Relaxed surfaces of V5GeSi2 (Fmmm)

Miller indices refer to the conventional cell with roughly a = 13.3 Å, b = 13.3 Å, c = 4.8 Å. A slab's termination, or an adsorbate's site, needn't be the most stable one. Unless it was free, the lattice is the bulk crystal's, which may come from another functional.

A (351) slab (10 Ge, 20 Si and 50 V atoms, net moment 2.4 μB), relaxed in r2SCAN:
80
Lattice="9.7183 0 0 1.1514 10.4691 0 0 0 24.0646" pbc="T T F"
Si 4.886 6.197 7.322
V 4.399 0.709 7.486
V 10.173 7.88 7.488
Si 7.773 8.66 7.503
Ge 0.32 1.764 7.784
Ge 6.589 1.79 7.791
V 4.87 3.787 7.913
V 2.504 5.199 7.856
V 8.217 3.685 8.012
V 2.933 10.121 7.981
Si 3.053 7.6 8.084
V 5.301 8.619 8.124
V 9.576 10.288 8.13
Si 9.667 5.641 8.271
V 2.76 2.225 8.434
V 7.119 6.36 8.475
V 0.865 3.592 9.411
V 7.21 10.258 9.398
Si 1.451 8.843 9.469
Si 3.452 0.253 9.698
V 8.904 7.764 9.717
V 8.102 2.048 9.9
Ge 6.449 4.308 9.878
V 4.59 6.336 9.891
V 5.026 2.16 10.033
Ge 3.236 4.188 9.986
V 1.663 6.4 9.972
V 0.828 0.727 10.173
Si 6.277 8.111 10.327
V 8.871 4.823 10.467
Si 9.452 10.083 10.549
V 3.654 8.644 10.573
V 2.604 2.184 11.378
Si 6.592 0.889 11.543
V 7.136 6.097 11.528
Si 9.713 2.842 11.644
V 5.528 10.178 11.914
V 4.743 4.544 11.977
Ge 9.528 6.722 11.98
V 1.276 8.778 11.98
V 1.589 4.667 12.084
Ge 3.055 6.724 12.085
V 7.84 8.902 12.087
V 7.055 3.268 12.151
Si 1.718 0.135 12.421
Si 4.84 2.088 12.522
V 5.447 7.349 12.536
V 8.828 0.793 12.687
Si 3.131 3.363 13.516
V 8.929 4.801 13.492
V 3.712 8.623 13.598
Si 6.306 5.334 13.737
V 0.885 2.249 13.891
V 6.406 0.817 14.032
V 1.202 7.046 14.093
Ge 9.347 9.257 14.078
V 3.33 0.929 14.164
V 7.993 7.109 14.174
Ge 6.134 9.137 14.187
V 3.679 5.682 14.348
Si 7.979 2.724 14.367
Si 1.413 4.602 14.596
V 5.374 3.187 14.666
V 2 9.853 14.653
V 8.672 0.751 15.63
V 5.464 7.086 15.59
Si 2.916 7.804 15.794
V 3.007 3.158 15.935
V 7.282 4.826 15.941
Si 9.53 5.846 15.98
V 9.65 3.325 16.083
V 4.366 9.761 16.053
V 10.079 8.247 16.208
V 7.714 9.659 16.151
Ge 1.393 1.212 16.281
Ge 4.842 1.187 16.274
V 7.033 2.268 16.579
Si 4.81 4.786 16.561
V 2.411 5.566 16.577
Si 7.697 7.249 16.742

A (531) slab (10 Ge, 20 Si and 50 V atoms, net moment 4.8 μB), relaxed in r2SCAN:
80
Lattice="9.705 0 0 -1.1263 10.4718 0 0 0 24.1222" pbc="T T F"
Si 6.591 3.537 7.349
Ge 9.504 1.097 7.423
V 2.255 1.794 7.487
V 6.14 8.924 7.463
V 4.272 4.544 7.926
Si 2.002 7.92 7.944
Si 8.284 7.924 7.916
V 6.658 5.929 8.007
V 3.401 10.06 7.968
V 7.007 1.096 8.087
Si 4.774 2.127 8.134
V 0.095 6.015 8.075
Ge 1.678 4.089 8.174
V 0.46 9.875 8.171
V 8.778 3.457 8.519
V 4.433 7.434 8.462
V 2.627 6.108 9.432
V 7.805 9.908 9.385
Si 3.156 0.893 9.522
Ge 5.167 9.456 9.703
V 0.923 1.972 9.779
V 6.269 3.431 9.926
V 0.089 7.679 9.899
V 3.391 3.337 10.038
Si 8.138 5.399 9.95
Si 4.967 5.541 10
V 6.772 7.498 10.062
V 2.529 8.999 10.182
Ge 8.003 1.625 10.335
V 0.836 4.854 10.461
V 5.342 1.121 10.612
Si 0.307 10.117 10.581
V 4.336 7.485 11.377
V 8.868 3.649 11.551
Si 8.302 8.838 11.567
Ge 1.698 6.863 11.671
V 2.933 1.004 12.026
Si 1.518 3.026 12.003
V 6.398 5.189 11.971
V 6.123 10.039 11.977
Si 4.756 2.982 12.119
V 3.341 5.004 12.096
V 8.729 6.441 12.145
V 9.58 0.82 12.151
Ge 3.449 9.617 12.451
V 7.11 2.36 12.571
Si 6.55 7.642 12.556
V 0.811 8.995 12.745
V 0.931 4.887 13.51
Si 4.84 6.363 13.541
V 5.437 1.154 13.661
Ge 7.976 4.383 13.787
V 2.618 7.481 13.941
Si 1.306 0.467 14.122
V 2.883 2.671 14.084
V 8.08 8.982 14.06
Si 7.84 0.609 14.172
V 0.005 2.577 14.196
V 5.058 8.801 14.224
V 5.35 4.037 14.344
Ge -0.02 7.024 14.419
Si 3.117 5.116 14.6
V 7.048 6.572 14.737
V 2.52 10.372 14.69
V 7.2 2.551 15.603
V 0.714 9.046 15.66
Ge 4.596 1.919 15.948
Si 1.499 3.882 15.988
V 8.971 4.912 16.036
V 4.687 6.605 15.951
V 5.052 10.465 16.047
V 9.321 0.079 16.115
V 2.002 1.464 16.196
V 1.747 6.42 16.154
Si 3.146 8.56 16.178
Si 6.568 8.556 16.206
V 4.019 4.215 16.635
Ge 6.475 4.911 16.699
V 8.712 7.556 16.659
Si 9.388 2.471 16.773

A (511) slab (10 Ge, 20 Si and 50 V atoms, net moment 5.1 μB), relaxed in r2SCAN:
80
Lattice="7.0558 0 0 -3.1225 12.9531 0 0 0 25.2268" pbc="T T F"
Ge -0.072 5.454 7.271
Si 2.794 3.419 7.385
V 1.19 9.756 7.426
V 4.193 1.294 7.58
Si -1.275 9.311 7.597
V -0.843 11.839 7.73
V 4.931 6.803 7.862
V 6.737 0.379 8.106
V 4.985 4.155 8.182
Si 1.917 1.388 8.38
Si 2.799 8.016 8.359
V 2.205 5.532 8.486
V 0.372 7.734 8.475
V 3.863 10.598 8.512
V 0.473 3.373 8.62
Ge 1.581 11.855 8.599
Ge 5.49 1.985 9.58
V -0.421 5.92 9.774
V -0.487 10.388 9.788
Si -1.941 12.433 9.785
V 3.196 3.01 9.933
V 4.796 8.221 9.875
Si 4.169 5.538 9.991
V 2.09 9.61 10.187
V 3.427 0.38 10.338
V 0.693 1.729 10.716
Si 1.29 4.357 10.705
V 2.214 6.865 10.71
V 2.845 12.524 10.802
V 5.899 4.044 10.922
Si 4.333 10.5 10.918
Ge 0.006 8.041 11.024
Ge 0.804 11.079 11.825
Si 3.52 8.583 12.025
V 5.074 2.106 12.056
V 4.99 6.556 12.095
V 3.252 4.423 12.212
V -1.437 12.203 12.229
Si 2.63 1.766 12.257
V 0.497 5.789 12.548
V -1.284 9.481 12.678
Si 6.762 0.551 12.97
V 0.65 3.067 12.998
V 3.017 10.848 13.015
V 1.279 8.714 13.131
V 4.317 0.212 13.171
Si 2.749 6.688 13.202
Ge 5.466 4.192 13.402
Ge -0.792 7.23 14.203
Si 1.936 4.77 14.309
V 0.371 11.227 14.305
V 3.424 2.746 14.425
V 1.643 0.589 14.51
V 4.055 8.406 14.517
Si -2.076 10.914 14.521
V 5.965 1.937 14.889
V 4.179 5.66 15.04
Si 2.1 9.733 15.236
V 3.073 12.261 15.294
Si 1.154 2.838 15.442
V -0.3 4.883 15.439
V 1.474 7.05 15.352
V -0.366 9.351 15.453
Ge 3.901 0.333 15.647
Ge 4.688 3.416 16.628
V -1.259 11.898 16.607
V 2.406 4.673 16.715
V 4.064 9.739 16.741
Si 0.419 0.93 16.847
V -1.158 7.537 16.752
Si 3.471 7.255 16.867
V 1.284 11.116 17.045
V 2.655 1.938 17.121
V 1.338 8.467 17.364
V 0.057 3.431 17.497
V 5.199 1.023 17.647
Si 0.488 5.959 17.63
V 5.079 5.515 17.8
Si 3.475 11.851 17.842
Ge -0.715 9.817 17.955

A (110) slab (6 Ge, 12 Si and 30 V atoms, net moment 4.4 μB), relaxed in r2SCAN:
48
Lattice="4.7119 0 0 0 9.4194 0 0 0 29.2039" pbc="T T F"
V 2.356 0.628 7.482
V 0 8.656 7.536
Ge 0 1.69 8.203
Si 2.356 7.73 8.291
V 0 6.886 9.184
V 2.356 2.492 9.255
Si 1.177 4.681 9.687
Si 3.535 4.681 9.687
V 1.187 9.416 9.881
V 3.525 9.416 9.881
V 0 2.622 10.601
V 2.356 6.75 10.567
Si 2.356 1.528 11.474
Ge 0 7.833 11.474
V 2.356 3.967 11.91
V 0 5.327 11.926
V 0 0.71 12.511
V 2.356 8.71 12.5
Si 0 3.129 13.011
Ge 2.356 6.221 13.023
V 2.356 2.066 13.883
V 0 7.256 13.951
V 1.149 4.669 14.602
V 3.563 4.669 14.602
Si 1.179 9.378 14.602
Si 3.533 9.378 14.602
V 0 2.081 15.253
V 2.356 7.272 15.321
Ge 2.356 3.117 16.181
Si 0 6.208 16.193
V 2.356 0.627 16.704
V 0 8.627 16.693
V 0 4.01 17.278
V 2.356 5.37 17.294
Ge 0 1.504 17.73
Si 2.356 7.809 17.73
V 2.356 2.588 18.636
V 0 6.715 18.603
V 1.187 9.34 19.323
V 3.525 9.34 19.323
Si 1.177 4.656 19.517
Si 3.535 4.656 19.517
V 2.356 6.845 19.949
V 0 2.451 20.02
Si 2.356 1.607 20.913
Ge 0 7.647 21.001
V 0 0.681 21.668
V 2.356 8.709 21.722

A (311) slab (8 Ge, 16 Si and 40 V atoms, net moment 6.9 μB), relaxed in r2SCAN:
64
Lattice="7.0558 0 0 2.3599 9.4274 0 0 0 27.1245" pbc="T T F"
Ge 7.006 7.705 7.284
V 4.831 8.953 7.591
Si 0.413 0.885 7.895
Si 2.848 5.589 7.94
V 5.02 0.864 8
V 5.002 6.611 8.53
V 2.173 7.902 8.48
V 4.166 3.436 8.575
V 7.551 5.958 9.117
V 2.431 1.448 9.251
V 6.739 2.761 9.3
Si 1.902 3.939 9.4
V 6.627 8.67 9.634
Si 4.139 8.344 9.968
Ge 5.496 4.747 10.319
V 6.879 0.382 10.395
Ge 4.657 1.568 10.437
V 3.214 5.869 10.52
Si 8.343 7.369 10.934
Si 1.193 2.386 11.198
V 5.885 7.093 11.19
V 3.394 3.463 11.543
V 7.739 4.806 11.568
V 2.613 0.382 11.764
V 5.996 2.791 12.206
V 3.254 7.795 12.387
V 7.538 9.183 12.403
V 5.074 5.475 12.75
Si 0.374 0.817 12.784
Si 2.619 5.234 13.061
Ge 3.916 1.639 13.543
V 7.713 6.674 13.481
V 1.679 2.788 13.644
Ge 5.475 7.823 13.582
Si 6.773 4.228 14.063
Si 9.017 8.645 14.341
V 4.317 3.986 14.375
V 1.854 0.279 14.721
V 6.138 1.667 14.737
V 3.396 6.671 14.919
V 6.779 9.08 15.361
V 1.652 4.656 15.556
V 5.998 5.998 15.581
V 3.506 2.369 15.934
Si 8.198 7.076 15.927
Si 1.049 2.093 16.19
V 6.177 3.593 16.605
Ge 4.735 7.893 16.687
V 2.513 9.08 16.73
Ge 3.895 4.715 16.806
Si 5.253 1.117 17.157
V 2.765 0.791 17.49
Si 7.489 5.523 17.725
V 2.653 6.7 17.824
V 6.96 8.014 17.874
V 1.841 3.504 18.007
V 5.225 6.026 18.55
V 7.218 1.56 18.645
V 4.389 2.851 18.594
V 4.372 8.598 19.125
Si 6.544 3.872 19.185
Si 8.978 8.577 19.229
V 4.561 0.509 19.534
Ge 2.385 1.757 19.841

A (100) slab (8 Ge, 16 Si and 40 V atoms), relaxed in r2SCAN:
64
Lattice="4.7119 0 0 0 13.3017 0 0 0 27.9005" pbc="T T F"
Si 1.178 9.976 7.252
Si 3.534 9.976 7.252
Ge 2.356 0.065 8.189
Ge 0 6.586 8.188
V 2.356 7.967 8.325
V 0 11.985 8.325
V 0 1.462 8.359
V 2.356 5.189 8.359
V 0 8.955 9.215
V 2.356 10.997 9.214
V 2.356 2.381 9.36
V 0 4.27 9.36
Si 0 2.162 10.649
Si 2.356 4.489 10.649
V 1.184 6.682 10.561
V 3.528 6.682 10.561
Si 2.356 8.89 10.583
Si 0 11.062 10.583
V 1.172 13.27 10.561
V 3.54 13.27 10.561
V 0 9.005 11.936
V 2.356 10.947 11.936
V 2.356 2.373 11.95
V 0 4.278 11.95
Ge 2.356 0.011 12.805
Ge 0 6.639 12.805
V 2.356 8.014 12.908
V 0 11.939 12.908
V 0 1.353 12.97
V 2.356 5.298 12.97
Si 1.178 9.976 13.933
Si 3.534 9.976 13.933
Si 1.178 3.325 13.967
Si 3.534 3.325 13.967
V 0 8.004 14.931
V 2.356 11.949 14.931
V 2.356 1.363 14.993
V 0 5.288 14.993
Ge 2.356 6.662 15.096
Ge 0 13.29 15.096
V 0 10.929 15.95
V 0 2.354 15.964
V 2.356 4.297 15.964
V 2.356 9.024 15.95
V 1.184 0.031 17.339
V 3.528 0.031 17.339
Si 2.356 2.24 17.317
Si 0 4.411 17.317
V 1.172 6.62 17.339
V 3.54 6.62 17.339
Si 0 8.813 17.251
Si 2.356 11.14 17.251
V 2.356 9.032 18.541
V 0 10.921 18.54
V 0 2.304 18.686
V 2.356 4.346 18.686
V 0 8.113 19.542
V 2.356 11.84 19.542
V 2.356 1.316 19.576
V 0 5.335 19.576
Ge 2.356 6.716 19.712
Ge 0 13.237 19.712
Si 1.178 3.325 20.648
Si 3.534 3.325 20.648

A (100) slab (4 Ge, 8 Si and 20 V atoms), relaxed in r2SCAN with the first 12 atoms held:
32
Lattice="4.7119 0 0 -2.3559 6.6508 0 0 0 26.8773" pbc="T T F"
V 2.356 2.361 11.947
V 0 4.29 11.947
Ge 2.356 0 12.835
V 0 1.37 12.927
V 2.356 5.281 12.927
Si -1.178 3.325 13.95
Si 1.178 3.325 13.95
V 2.356 1.37 14.973
V 0 5.281 14.973
Ge 0 0 15.066
V 0 2.361 15.953
V 2.356 4.29 15.953
Si -1.178 3.326 7.294
Si 1.178 3.326 7.294
Ge 2.356 0 8.217
V 0 1.335 8.345
V 2.356 5.316 8.345
V 2.356 2.33 9.272
V 0 4.321 9.272
V 1.167 0 10.584
V 3.545 0 10.584
Si 0 2.216 10.613
Si 2.356 4.435 10.613
V 1.18 0 17.328
V 3.532 0 17.328
Si 2.356 2.192 17.287
Si 0 4.459 17.287
V 0 2.353 18.599
V 2.356 4.297 18.599
V 2.356 1.405 19.545
V 0 5.246 19.545
Ge 0 0 19.734

A (310) slab (10 Ge, 20 Si and 50 V atoms, net moment 1.1 μB), relaxed in r2SCAN:
80
Lattice="4.7119 0 0 0 21.0379 0 0 0 24.3943" pbc="T T F"
Si 0 12.642 7.276
V 2.356 17.276 7.535
V 2.356 20.522 7.51
V 2.356 6.376 7.743
Ge 0 0.757 7.764
Ge 0 7.794 7.758
Si 1.197 4.155 7.909
Si 3.515 4.155 7.909
V 0 10.306 7.979
V 1.21 14.652 8.096
V 3.502 14.652 8.096
V 0 19.259 8.263
V 2.356 1.98 8.355
V 2.356 12.084 8.459
Si 0 16.777 8.496
V 2.356 8.959 8.562
Si 2.356 18.967 9.345
V 0 5.771 9.435
V 0 2.667 9.506
V 0 12.711 9.824
V 2.356 16.542 9.95
V 1.184 0.03 10.018
V 3.528 0.03 10.018
Ge 2.356 7.003 10.134
Si 1.182 10.524 10.115
Si 3.529 10.524 10.115
V 2.356 4.475 10.177
Ge 2.356 13.992 10.181
V 0 8.334 10.431
V 0 18.329 10.533
V 0 15.284 10.592
Si 2.356 2.087 10.771
Si 0 4.237 11.439
V 2.356 8.966 11.717
V 2.356 12.038 11.703
V 2.356 19.002 11.82
V 0 1.826 12.074
Ge 0 20.319 12.12
V 1.143 6.308 12.197
V 3.569 6.308 12.197
Si 1.178 16.827 12.197
Si 3.534 16.827 12.197
V 0 10.79 12.32
Ge 0 13.334 12.274
V 2.356 14.652 12.574
V 2.356 0.578 12.691
V 2.356 3.649 12.677
Si 0 8.378 12.955
Si 2.356 10.529 13.624
V 0 18.37 13.802
V 0 15.325 13.861
V 0 4.282 13.963
V 2.356 8.14 14.218
Ge 2.356 19.661 14.213
Si 1.182 2.091 14.279
Si 3.529 2.091 14.279
Ge 2.356 5.612 14.26
V 1.184 12.585 14.376
V 3.528 12.585 14.376
V 2.356 17.112 14.445
V 0 20.942 14.571
V 0 9.949 14.888
V 0 6.845 14.96
Si 2.356 14.686 15.049
V 2.356 3.656 15.833
V 2.356 0.532 15.936
Si 0 16.876 15.898
V 2.356 10.635 16.039
V 0 14.394 16.131
V 1.21 19.001 16.298
V 3.502 19.001 16.298
V 0 2.309 16.415
Si 1.197 8.461 16.485
Si 3.515 8.461 16.485
Ge 0 4.821 16.636
Ge 0 11.858 16.631
V 2.356 6.239 16.651
V 2.356 13.132 16.884
V 2.356 16.378 16.859
Si 0 21.012 17.118

A (130) slab (10 Ge, 20 Si and 50 V atoms, net moment 3.7 μB), relaxed in r2SCAN:
80
Lattice="4.7119 0 0 0 21.087 0 0 0 24.3753" pbc="T T F"
Ge 0 10.542 7.204
V 2.356 2.472 7.506
V 2.356 5.988 7.472
Si 0 15.37 7.836
V 2.356 16.767 7.777
Si 0 1.361 7.863
Si 1.197 19.017 7.894
Si 3.515 19.017 7.894
V 0 12.907 7.974
V 1.223 8.54 8.138
V 3.489 8.54 8.138
V 0 3.825 8.154
V 2.356 0.166 8.281
Ge 0 6.357 8.465
V 2.356 11.03 8.506
V 2.356 14.236 8.577
Ge 2.356 4.194 9.317
V 0 17.358 9.394
V 0 20.539 9.459
V 0 10.423 9.845
V 2.356 6.671 9.976
V 1.151 2.083 10.061
V 3.561 2.083 10.061
Si 1.182 12.627 10.098
Si 3.53 12.627 10.098
Si 2.356 16.156 10.131
V 2.356 18.624 10.149
Si 2.356 9.166 10.189
V 0 14.841 10.374
V 0 4.766 10.573
V 0 7.902 10.621
Ge 2.356 21.07 10.761
Ge 0 18.942 11.436
V 2.356 11.069 11.667
V 2.356 14.217 11.653
V 2.356 4.124 11.853
V 0 0.328 12.094
Si 0 2.815 12.14
Si 1.18 6.311 12.188
Si 3.532 6.311 12.188
Si 0 9.808 12.235
V 1.19 16.855 12.188
V 3.521 16.855 12.188
V 0 12.295 12.281
V 2.356 8.499 12.522
V 2.356 1.553 12.708
V 2.356 19.493 12.722
Ge 0 14.768 12.94
Ge 2.356 12.64 13.615
V 0 4.72 13.754
V 0 7.857 13.803
V 0 18.869 14.001
Si 2.356 3.457 14.186
V 2.356 15.085 14.227
Si 2.356 17.554 14.244
V 1.151 10.54 14.315
V 3.561 10.54 14.315
Si 1.182 21.082 14.277
Si 3.53 21.082 14.277
V 2.356 5.952 14.399
V 0 2.2 14.53
V 0 13.171 14.916
V 0 16.352 14.982
Ge 2.356 8.429 15.058
V 2.356 19.474 15.798
V 2.356 1.593 15.869
Ge 0 6.266 15.91
V 2.356 12.456 16.094
V 1.223 4.082 16.238
V 3.489 4.082 16.238
V 0 8.797 16.221
V 0 20.802 16.401
Si 0 11.262 16.512
Si 1.197 14.693 16.481
Si 3.515 14.693 16.481
Si 0 18.34 16.539
V 2.356 16.943 16.598
V 2.356 6.635 16.903
V 2.356 10.151 16.869
Ge 0 2.081 17.171
